Relaxed surfaces of AgLuS2 (P3m1)

Miller indices refer to the conventional cell with roughly a = 4.0 Å, c = 6.7 Å. A slab's termination, or an adsorbate's site, needn't be the most stable one. Unless it was free, the lattice is the bulk crystal's, which may come from another functional.

A (10-11) slab (5 Ag, 5 Lu and 10 S atoms), relaxed in r2SCAN with the first 6 atoms held:
20
Lattice="3.9297 0 0 1.9649 7.5197 0 0 0 28.488" pbc="T T F"
Ag 1.965 4.44 11.764
S 3.93 0.715 13.69
Lu 3.93 6.508 14.086
S 1.965 4.634 14.407
Ag 3.93 2.9 14.798
S 3.93 6.694 16.724
S 3.93 3.743 7.568
Lu 1.965 2.24 8.225
S 3.93 0.273 8.345
Ag 3.93 6.067 8.261
S 1.965 2.198 10.816
Lu 3.93 0.424 10.977
S 3.93 6.12 11.444
Lu 1.965 4.963 17.033
S 3.93 3.022 17.415
Ag 1.965 1.178 18.138
S 1.965 5.122 19.806
Lu 3.93 3.35 19.923
Ag 3.93 0.034 20.099
S 1.965 1.671 20.671

A (11-20) slab (7 Ag, 7 Lu and 14 S atoms), relaxed in r2SCAN with the first 12 atoms held:
28
Lattice="6.7055 0 0 0 6.8065 0 0 0 27.0292" pbc="T T F"
Ag 0.001 0 11.55
S 4.256 0 11.55
S 1.37 2.269 11.55
Lu 2.896 4.538 11.55
Lu 2.896 1.134 13.515
Ag 0.001 3.403 13.515
S 4.256 3.403 13.515
S 1.37 5.672 13.515
Ag 0.001 0 15.479
S 4.256 0 15.479
S 1.37 2.269 15.479
Lu 2.896 4.538 15.479
S 1.557 2.358 7.49
S 4.227 6.625 7.526
Ag 6.295 0.974 7.749
Lu 2.901 4.52 7.942
Ag 0.105 3.332 9.382
Lu 2.938 1.085 9.46
S 1.353 5.682 9.578
S 4.345 3.353 9.653
S 4.345 3.353 17.376
S 1.353 5.682 17.451
Lu 2.938 1.085 17.569
Ag 0.105 3.332 17.647
Lu 2.901 4.52 19.087
Ag 6.295 0.974 19.28
S 1.557 2.358 19.539
S 4.227 6.625 19.503

A (10-11) slab (10 Ag, 10 Lu and 20 S atoms), relaxed in r2SCAN with the first 16 atoms held:
40
Lattice="3.9297 0 0 0 15.0393 0 0 0 30.4138" pbc="T T F"
S 1.965 2.255 12.581
S 0 9.774 12.581
Lu 0 0.529 12.977
Lu 1.965 8.048 12.977
S 0 6.174 13.298
S 1.965 13.694 13.298
Ag 1.965 4.44 13.69
Ag 0 11.96 13.69
S 0 0.715 15.615
S 1.965 8.234 15.615
Lu 0 6.508 16.011
Lu 1.965 14.028 16.011
S 1.965 4.634 16.332
S 0 12.154 16.332
Ag 0 2.9 16.724
Ag 1.965 10.419 16.724
S 0 3.604 9.221
S 1.965 11.161 9.184
Ag 0 12.925 9.555
Lu 1.965 2.101 10.007
Lu 0 9.439 10.037
S 0 0.214 10.248
S 1.965 7.738 10.299
Ag 0 5.018 11.135
Ag 1.965 12.046 11.478
S 0 6.695 18.626
S 1.965 14.256 18.61
Lu 1.965 4.973 19.119
Lu 0 12.485 19.143
S 0 3.037 19.3
S 1.965 10.649 19.288
Ag 1.965 1.144 20.124
Ag 0 8.058 20.611
S 1.965 5.096 21.696
S 0 12.628 21.755
Lu 0 3.351 21.856
Lu 1.965 10.722 21.866
Ag 0 15.035 22.097
S 1.965 1.646 22.609
S 0 9.24 22.666

A (10-12) slab (7 Ag, 7 Lu and 14 S atoms), relaxed in r2SCAN with the first 12 atoms held:
28
Lattice="3.9297 0 0 0 9.5546 0 0 0 30.2132" pbc="T T F"
Ag 0 4.706 12.397
S 1.965 6.475 12.576
Lu 0 8.355 12.867
S 1.965 0.562 13.04
Ag 1.965 2.282 14.785
S 0 4.051 14.964
Lu 1.965 5.93 15.255
S 0 7.693 15.428
Ag 0 9.412 17.174
S 1.965 1.627 17.353
Lu 0 3.506 17.644
S 1.965 5.268 17.816
S 1.965 1.81 7.713
S 1.965 5.341 7.919
Ag 0 0.243 7.964
Lu 0 3.676 8.272
Ag 1.965 6.048 10.182
S 0 8.768 10.221
Lu 1.965 1.067 10.441
S 0 2.891 10.719
S 0 8.706 19.66
Ag 1.965 6.673 19.847
Lu 1.965 1.064 20.088
S 0 2.832 20.204
Ag 0 4.943 21.431
Lu 0 8.211 22.182
S 1.965 6.329 22.366
S 1.965 0.334 22.58

A (10-13) slab (14 Ag, 14 Lu and 28 S atoms), relaxed in r2SCAN with the first 20 atoms held:
56
Lattice="7.8594 0 0 1.9649 12.2148 0 0 0 28.3177" pbc="T T F"
S 3.93 8.226 11.878
S 7.859 8.226 11.878
Lu 1.965 10.012 12.531
Lu 5.895 10.012 12.531
S 3.93 11.707 13.045
S 7.859 11.707 13.045
Ag 3.93 3.681 13.225
Ag 7.859 3.681 13.225
S 1.965 5.381 13.746
S 5.895 5.381 13.746
Lu 3.93 7.167 14.399
Lu 7.859 7.167 14.399
S 1.965 8.862 14.913
S 5.895 8.862 14.913
Ag 1.965 0.837 15.093
Ag 5.895 0.837 15.093
S 3.93 2.537 15.615
S 7.859 2.537 15.615
Lu 1.965 4.323 16.267
Lu 5.895 4.323 16.267
Ag 7.856 0.473 7.941
S 2.004 1.891 8.183
S 5.844 1.882 8.194
Lu 3.921 3.603 8.997
Lu 7.859 3.582 8.998
S 5.894 5.336 8.965
S 1.952 5.297 9.09
Ag 3.986 9.486 9.77
Ag 7.799 9.51 9.756
S 1.964 11.037 9.898
S 5.89 11.115 9.931
Lu 1.986 0.656 10.571
Lu 5.866 0.656 10.57
S 3.926 2.312 11.245
S 7.856 2.278 11.248
Ag 5.975 5.542 11.318
Ag 1.406 6.122 11.287
S 3.929 6.017 16.782
S 7.857 6.018 16.783
Ag 1.975 9.897 17.142
Ag 5.88 9.892 17.143
S 3.929 11.88 17.41
S 7.858 11.865 17.407
Lu 3.966 1.536 18.133
Lu 7.822 1.536 18.133
Ag 3.929 7.899 18.329
Ag 7.855 7.899 18.327
S 5.894 3.173 18.635
S 1.964 3.21 18.662
S 1.958 9.042 19.575
S 5.898 9.044 19.578
Lu 3.928 10.875 19.736
Lu 7.858 10.88 19.746
S 3.947 0.252 20.552
S 7.839 0.251 20.552
Ag 1.963 1.788 20.702
